Relaxed structures from a DFT study of N on O's site next to interstitial H in HfO2 (P21/c)

They can include metastable forms and reference structures, such as a clean host or a free molecule. Learned potentials proposed many of the starting structures, and made any amorphous part.

A periodic cell (HHf48NO95, charge +2), relaxed in r2SCAN:
145
Lattice="-4.2421 10.3633 -5.2226 4.2421 10.3633 5.2226 11.0983 -5.1817 -5.2226" pbc="T T T"
Hf 7.686 7.623 -9.038
O 6.337 6.425 -7.928
O 6.617 3.871 -7.747
O 6.717 9.073 -7.71
O 8.471 1.737 -7.021
O 3.416 6.879 -7.036
Hf 5.04 2.76 -6.758
Hf -0.013 8.005 -6.74
Hf 5.094 7.991 -6.736
Hf 7.297 0.214 -6.316
Hf 7.19 5.227 -6.332
Hf 2.199 5.397 -6.317
Hf 2.191 10.581 -6.315
Hf 7.325 10.614 -6.319
O 9.02 4.354 -6.061
N 8.402 7.007 -6.075
O 9.089 9.571 -6.059
O 9.026 -0.851 -6.04
O 3.929 4.307 -6.022
H 7.843 7.852 -5.98
O -1.197 9.512 -6.009
O 3.923 9.491 -6.041
O 10.839 -3.833 -5.354
O 5.729 1.34 -5.329
O 10.857 1.336 -5.345
O 0.635 6.521 -5.341
O 5.765 6.492 -5.288
O 10.929 6.513 -5.326
O 0.621 11.695 -5.322
O 5.729 11.714 -5.346
O 10.866 11.708 -5.329
O 6.232 3.855 -5.093
O 1.121 9.039 -5.11
O 6.236 9.041 -5.121
O 8.286 6.379 -4.732
O 8.051 0.888 -4.415
O 2.931 6.054 -4.409
O 2.938 11.236 -4.423
O 8.042 11.244 -4.425
O -2.217 11.229 -4.321
Hf 9.865 4.94 -4.159
Hf 9.759 15.311 -4.156
Hf 9.749 -0.191 -4.143
Hf 4.621 4.966 -4.111
Hf -0.464 10.162 -4.12
Hf 4.642 10.161 -4.142
Hf 9.757 10.163 -4.134
Hf 6.863 2.372 -3.681
Hf 12.007 2.361 -3.7
Hf 12.016 7.548 -3.69
Hf 1.757 7.572 -3.706
Hf 1.773 12.743 -3.702
Hf 6.847 12.74 -3.715
Hf 11.991 12.723 -3.709
Hf 6.799 7.623 -3.643
O 8.635 -1.739 -3.417
O 3.466 3.46 -3.395
O 8.544 3.582 -3.428
O -1.634 8.633 -3.426
O 3.492 8.637 -3.417
O 8.551 8.688 -3.407
O 3.482 13.834 -3.415
O 8.571 13.819 -3.431
O -1.674 13.72 -3.292
O 5.3 1.252 -2.714
O 10.412 1.253 -2.731
O 5.285 6.441 -2.696
O 10.424 6.419 -2.744
O 0.187 6.454 -2.729
O 0.173 11.644 -2.697
O 5.29 11.606 -2.725
O 10.407 11.605 -2.722
O 5.322 16.809 -2.725
O 5.811 -1.259 -2.5
O 0.685 3.938 -2.504
O 5.777 3.923 -2.489
O 10.916 3.916 -2.52
O 0.681 9.12 -2.503
O 5.8 9.087 -2.498
O 10.897 9.09 -2.503
O 0.708 14.312 -2.499
O 5.799 14.287 -2.504
O 7.68 6.777 -1.947
O 2.49 1.718 -1.779
O 7.629 1.723 -1.823
O 12.718 1.759 -1.798
O 2.494 6.906 -1.787
O 12.723 6.915 -1.8
O 2.502 12.099 -1.802
O 7.598 12.06 -1.819
O 2.514 17.277 -1.804
Hf -0.904 2.817 -1.551
Hf 4.21 2.797 -1.507
Hf 9.331 2.828 -1.53
Hf -0.899 7.981 -1.546
Hf 4.206 7.972 -1.5
Hf 9.34 7.983 -1.544
Hf 4.231 13.176 -1.52
Hf -0.75 13.208 -1.443
Hf 1.321 0.206 -1.077
Hf 1.325 5.405 -1.097
Hf 6.428 5.381 -1.077
Hf 11.553 5.399 -1.092
Hf 1.365 10.578 -1.099
Hf 6.429 10.57 -1.072
Hf 1.354 15.79 -1.083
O 3.011 4.271 -0.75
O 8.136 4.285 -0.781
O 13.282 4.324 -0.818
O 8.133 9.44 -0.791
O 3.064 9.5 -0.813
O 3.06 14.686 -0.812
O 4.844 6.487 -0.09
O 9.99 6.521 -0.123
O 4.868 11.692 -0.11
O 5.345 3.844 0.126
O 0.225 3.856 0.084
O 10.47 3.86 0.096
O 0.242 9.024 0.106
O 5.363 9.011 0.112
O 10.478 9.034 0.11
O 0.273 14.218 0.122
O 5.373 14.206 0.108
O 0.244 19.397 0.115
O 2.041 5.994 0.845
O 7.205 6.093 0.771
O 12.311 6.058 0.803
O 2.082 11.209 0.826
O 7.187 11.237 0.801
O 2.079 16.41 0.813
Hf 3.765 4.937 1.121
Hf 8.902 4.972 1.086
Hf 3.799 10.145 1.098
Hf 8.897 10.134 1.09
Hf 3.807 15.335 1.08
Hf 6.002 7.554 1.527
Hf 11.123 7.558 1.517
Hf 5.998 12.731 1.529
O 2.63 8.615 1.783
O 7.717 8.656 1.826
O 2.624 13.82 1.788
O 4.43 6.437 2.506
O 4.432 11.621 2.501
O 4.929 9.113 2.732
Hf 3.363 7.987 3.697

A periodic cell (HHf48NO95), relaxed in r2SCAN:
145
Lattice="-4.2421 10.3633 -5.2226 4.2421 10.3633 5.2226 11.0983 -5.1817 -5.2226" pbc="T T T"
Hf 7.743 7.555 -8.924
O 6.166 6.438 -7.948
O 6.665 3.931 -7.726
O 6.666 9.11 -7.727
O 8.474 1.74 -7.015
O 3.361 6.924 -7.007
O 8.47 6.919 -7.018
Hf 5.095 2.809 -6.749
Hf -0.016 7.989 -6.742
Hf 5.093 7.99 -6.748
Hf 7.308 0.225 -6.305
Hf 2.197 5.399 -6.308
Hf 7.306 5.399 -6.313
Hf 2.199 10.582 -6.305
Hf 7.304 10.579 -6.311
O 9.045 -0.838 -6.047
O 3.926 4.327 -6.045
O 9.033 4.325 -6.042
O -1.186 9.505 -6.039
O 3.928 9.514 -6.042
O 9.033 9.509 -6.041
O 10.846 -3.847 -5.333
O 5.735 1.34 -5.331
O 10.853 1.328 -5.334
O 0.624 6.516 -5.329
O 5.733 6.519 -5.336
O 10.819 6.529 -5.343
O 0.626 11.698 -5.331
O 5.733 11.702 -5.333
O 10.847 11.703 -5.334
O 6.233 3.846 -5.112
O 1.121 9.026 -5.109
O 6.233 9.028 -5.116
O 8.044 0.859 -4.399
O 2.928 6.029 -4.401
O 8.036 6.036 -4.404
O -2.183 11.219 -4.404
O 2.926 11.214 -4.387
O 8.035 11.22 -4.403
Hf 9.771 -0.218 -4.138
Hf 4.66 4.964 -4.136
Hf 9.766 4.973 -4.143
Hf -0.452 10.145 -4.132
Hf 4.659 10.145 -4.133
Hf 9.761 10.158 -4.134
Hf 9.77 15.33 -4.138
Hf 6.876 2.377 -3.695
Hf 11.992 2.356 -3.704
Hf 1.761 7.552 -3.697
Hf 6.873 7.558 -3.702
Hf 11.954 7.599 -3.688
Hf 1.757 12.737 -3.689
Hf 6.87 12.74 -3.698
Hf 11.986 12.741 -3.701
O 8.602 -1.737 -3.434
O 3.495 3.444 -3.429
O 8.605 3.452 -3.426
O -1.627 8.631 -3.428
O 3.497 8.614 -3.442
O 8.602 8.629 -3.431
O -1.625 13.805 -3.434
O 3.489 13.803 -3.419
O 8.604 13.806 -3.438
O 5.306 1.255 -2.72
O 10.414 1.257 -2.724
O 0.185 6.432 -2.72
O 5.305 6.432 -2.726
O 10.399 6.445 -2.716
O 0.188 11.617 -2.724
O 5.298 11.619 -2.717
O 10.411 11.629 -2.724
O 5.3 16.797 -2.716
O 5.798 -1.253 -2.494
O 0.68 3.923 -2.503
O 5.8 3.926 -2.498
O 10.928 3.941 -2.509
O 0.682 9.096 -2.5
O 5.801 9.11 -2.511
O 10.89 9.131 -2.489
O 0.683 14.286 -2.497
O 5.798 14.289 -2.499
O 2.506 1.732 -1.789
O 7.611 1.739 -1.786
O 12.718 1.737 -1.789
O 2.495 6.912 -1.79
O 7.603 6.921 -1.788
O 7.608 12.1 -1.793
O 2.5 17.277 -1.79
O 12.675 6.974 -1.737
O 2.485 12.111 -1.749
Hf -0.903 2.803 -1.523
Hf 4.229 2.805 -1.52
Hf 9.342 2.812 -1.527
Hf -0.891 7.987 -1.523
Hf 4.231 7.979 -1.531
Hf 9.331 7.991 -1.518
Hf -0.896 13.169 -1.523
Hf 4.226 13.172 -1.516
Hf 1.329 0.218 -1.083
Hf 1.325 5.39 -1.091
Hf 6.441 5.395 -1.088
Hf 11.542 5.414 -1.072
Hf 1.339 10.569 -1.089
Hf 6.444 10.578 -1.093
Hf 1.324 15.763 -1.086
O 3.057 4.322 -0.82
O 8.17 4.324 -0.815
O 13.283 4.344 -0.838
O 3.089 9.511 -0.844
O 8.173 9.516 -0.821
O 3.057 14.694 -0.818
O 4.865 6.506 -0.11
O 9.968 6.522 -0.099
O 4.862 11.689 -0.102
O 0.243 3.84 0.107
O 5.366 3.839 0.116
O 10.475 3.848 0.11
O 0.239 9.012 0.108
O 5.403 9.001 0.092
O 10.473 9.03 0.118
O 0.24 14.225 0.112
O 5.361 14.203 0.111
O 0.245 19.392 0.107
O 2.054 6.018 0.821
O 7.174 6.027 0.822
O 12.274 6.026 0.837
O 7.169 11.216 0.82
O 2.057 16.402 0.821
N 1.996 11.11 0.936
Hf 3.79 4.959 1.089
Hf 8.902 4.96 1.094
Hf 3.859 10.128 1.086
Hf 8.902 10.148 1.091
Hf 3.786 15.327 1.089
Hf 6.013 7.542 1.525
Hf 11.112 7.558 1.529
H 1.532 10.389 1.494
Hf 6.009 12.739 1.533
O 2.65 8.585 1.772
O 7.739 8.623 1.793
O 2.613 13.804 1.786
O 4.435 6.429 2.503
O 4.449 11.612 2.512
O 4.941 9.1 2.721
Hf 3.349 7.989 3.694

A periodic cell (HHf48NO95, charge -2), relaxed in r2SCAN:
145
Lattice="-4.2421 10.3633 -5.2226 4.2421 10.3633 5.2226 11.0983 -5.1817 -5.2226" pbc="T T T"
Hf 7.76 7.568 -8.921
O 6.188 6.437 -7.948
O 6.679 9.112 -7.785
O 6.668 3.919 -7.719
O 8.482 1.714 -7.026
O 3.375 6.903 -7.016
O 8.475 6.933 -6.996
Hf 5.104 2.79 -6.761
Hf -0.015 7.996 -6.736
Hf 5.137 8.015 -6.715
Hf 7.289 0.204 -6.339
Hf 2.213 5.4 -6.314
Hf 7.305 5.408 -6.308
Hf 2.198 10.595 -6.296
Hf 7.266 10.556 -6.308
O 9.124 9.703 -6.22
O 9.02 -0.873 -6.051
O 3.918 4.286 -6.031
O 9.03 4.319 -6.037
O -1.195 9.508 -6.028
O 3.861 9.478 -6.043
O 10.937 6.434 -5.358
O 5.71 6.454 -5.352
O 10.85 -3.84 -5.341
O 5.731 1.323 -5.343
O 10.844 1.322 -5.344
O 0.646 6.52 -5.337
O 0.601 11.703 -5.329
O 5.715 11.745 -5.337
O 10.879 11.713 -5.345
O 6.239 3.828 -5.113
O 1.105 9.032 -5.1
N 6.236 9.031 -5.142
H 9.661 8.096 -4.761
O 8.074 11.252 -4.454
O 8.043 0.867 -4.434
O 2.939 6.032 -4.404
O 8.051 6.076 -4.41
O -2.193 11.207 -4.394
O 2.929 11.241 -4.426
Hf 9.768 -0.221 -4.152
Hf 9.731 10.01 -4.227
Hf 4.693 10.114 -4.159
Hf 4.673 4.963 -4.138
Hf 9.77 4.977 -4.145
Hf -0.461 10.147 -4.119
Hf 9.779 15.337 -4.133
Hf 6.882 2.368 -3.706
Hf 11.988 2.373 -3.692
Hf 1.765 7.553 -3.7
Hf 6.844 7.606 -3.713
Hf 11.954 7.567 -3.737
Hf 1.753 12.735 -3.693
Hf 6.892 12.717 -3.724
Hf 11.972 12.709 -3.71
O 8.589 -1.705 -3.417
O 3.485 3.456 -3.413
O 8.594 3.463 -3.433
O -1.637 8.635 -3.417
O 3.466 8.635 -3.416
O -1.612 13.784 -3.437
O 3.494 13.814 -3.432
O 8.603 13.826 -3.429
O 8.389 8.849 -3.205
O 5.302 1.273 -2.718
O 10.391 1.254 -2.733
O 0.187 6.432 -2.727
O 5.291 6.445 -2.727
O 10.387 6.448 -2.733
O 0.201 11.609 -2.716
O 5.327 11.616 -2.734
O 10.424 11.575 -2.743
O 5.302 16.805 -2.722
O 5.789 -1.248 -2.495
O 0.686 3.927 -2.505
O 5.799 3.934 -2.5
O 10.899 3.949 -2.51
O 0.68 9.093 -2.497
O 5.743 9.105 -2.452
O 10.887 9.065 -2.526
O 0.692 14.292 -2.512
O 5.811 14.293 -2.507
O 2.495 1.733 -1.783
O 7.618 1.731 -1.81
O 12.669 1.823 -1.787
O 2.489 6.904 -1.793
O 7.614 6.89 -1.774
O 12.717 6.915 -1.824
O 2.521 12.09 -1.802
O 7.633 12.063 -1.817
O 2.512 17.298 -1.801
Hf -0.899 2.806 -1.543
Hf 4.223 2.814 -1.518
Hf 9.342 2.821 -1.527
Hf -0.897 7.985 -1.526
Hf 4.218 7.981 -1.512
Hf 9.301 8.008 -1.509
Hf 4.243 13.171 -1.539
Hf -0.904 13.181 -1.422
Hf 1.32 0.214 -1.08
Hf 1.319 5.394 -1.088
Hf 6.438 5.406 -1.088
Hf 11.548 5.417 -1.095
Hf 1.353 10.568 -1.104
Hf 6.443 10.574 -1.087
Hf 1.336 15.767 -1.11
O 3.108 14.719 -0.852
O 3.049 4.324 -0.808
O 8.161 4.316 -0.806
O 13.286 4.354 -0.82
O 3.062 9.488 -0.798
O 8.128 9.472 -0.712
O 4.867 6.512 -0.108
O 9.982 6.521 -0.103
O 4.879 11.693 -0.12
O 0.242 3.842 0.086
O 5.359 3.843 0.11
O 10.488 3.865 0.107
O 0.244 9.006 0.107
O 5.363 9.027 0.136
O 10.473 9.034 0.111
O 5.376 14.2 0.111
O 0.461 14.275 0.068
O 0.239 19.398 0.123
O 2.05 6.03 0.829
O 7.177 6.044 0.826
O 12.3 6.064 0.807
O 2.089 11.233 0.815
O 7.183 11.245 0.823
O 2.106 16.439 0.796
Hf 3.781 4.944 1.11
Hf 8.91 4.965 1.09
Hf 3.789 10.146 1.097
Hf 8.901 10.147 1.11
Hf 3.789 15.325 1.072
Hf 6.004 7.559 1.532
Hf 11.129 7.561 1.539
Hf 6.008 12.741 1.525
O 2.622 8.627 1.784
O 7.719 8.651 1.825
O 2.62 13.816 1.783
O 4.428 6.445 2.494
O 4.438 11.622 2.498
O 4.917 9.111 2.739
Hf 3.327 7.981 3.709
